Relaxed surfaces of Ba5Al5Sn (P-6m2)

Miller indices refer to the conventional cell with roughly a = 6.1 Å, c = 11.2 Å. A slab's termination, or an adsorbate's site, needn't be the most stable one. Unless it was free, the lattice is the bulk crystal's, which may come from another functional.

A (0001) slab (5 Al, 5 Ba and 1 Sn atoms), relaxed in RPBE with the first 5 atoms held:
11
Lattice="6.1597 0 0 -3.0799 5.3345 0 0 0 24.8504" pbc="T T F"
Ba 0 0 6.456
Sn 0 3.556 7.043
Ba 3.08 1.778 8.935
Al 0 0 10.338
Ba 0 3.556 10.389
Al 1.636 0.945 12.372
Al 4.523 0.945 12.372
Al 3.08 3.445 12.372
Ba 0 3.556 14.151
Al 0 0 14.422
Ba 3.08 1.778 15.521

A (0001) slab (5 Al, 5 Ba and 1 Sn atoms), relaxed in RPBE with the first 8 atoms held:
11
Lattice="6.1597 0 0 -3.0799 5.3345 0 0 0 24.8504" pbc="T T F"
Ba 3.08 1.778 6.868
Al 0 0 7.998
Ba 0 3.556 8.242
Al 1.654 0.955 10.033
Al 4.506 0.955 10.033
Al 3.08 3.425 10.033
Al 0 0 12.012
Ba 0 3.556 11.962
Ba 3.08 1.778 13.729
Sn 0 3.556 15.375
Ba 0 0 16.014

A (0001) slab with H added as an adsorbate (5 Al, 5 Ba, 1 H and 1 Sn atoms), relaxed in RPBE with the first 5 atoms held:
12
Lattice="6.1597 0 0 -3.0799 5.3345 0 0 0 24.8504" pbc="T T F"
Ba 0 0 6.456
Sn 0 3.556 7.043
Ba 3.08 1.778 8.935
Al 0 0 10.338
Ba 0 3.556 10.389
Al 1.709 0.982 12.258
Al 4.45 0.982 12.258
Al 3.08 3.38 12.281
Al 0 0.037 14.148
Ba 0 3.559 14.093
Ba 3.08 1.587 15.646
H 0 4.505 16.446

A (0001) slab with H added as an adsorbate (5 Al, 5 Ba, 1 H and 1 Sn atoms), relaxed in RPBE with the first 5 atoms held:
12
Lattice="6.1597 0 0 -3.0799 5.3345 0 0 0 24.8504" pbc="T T F"
Ba 0 0 6.456
Sn 0 3.556 7.043
Ba 3.08 1.778 8.935
Al 0 0 10.338
Ba 0 3.556 10.389
Al 1.651 0.956 12.29
Al 4.521 0.949 12.385
Al 3.082 3.443 12.374
Ba -0.001 3.563 14.099
Al 3.003 5.277 14.483
Ba 3.006 1.812 15.534
H 1.886 4.415 15.731

A (0001) slab with H added as an adsorbate (5 Al, 5 Ba, 1 H and 1 Sn atoms), relaxed in RPBE with the first 5 atoms held:
12
Lattice="6.1597 0 0 -3.0799 5.3345 0 0 0 24.8504" pbc="T T F"
Ba 0 0 6.456
Sn 0 3.556 7.043
Ba 3.08 1.778 8.935
Al 0 0 10.338
Ba 0 3.556 10.389
Al 3.08 3.353 12.248
Al 1.691 0.981 12.285
Al 4.469 0.981 12.285
Ba 0 3.539 14.057
Al 3.08 5.292 14.169
Ba 3.08 1.944 15.67
H 0 2.617 16.41
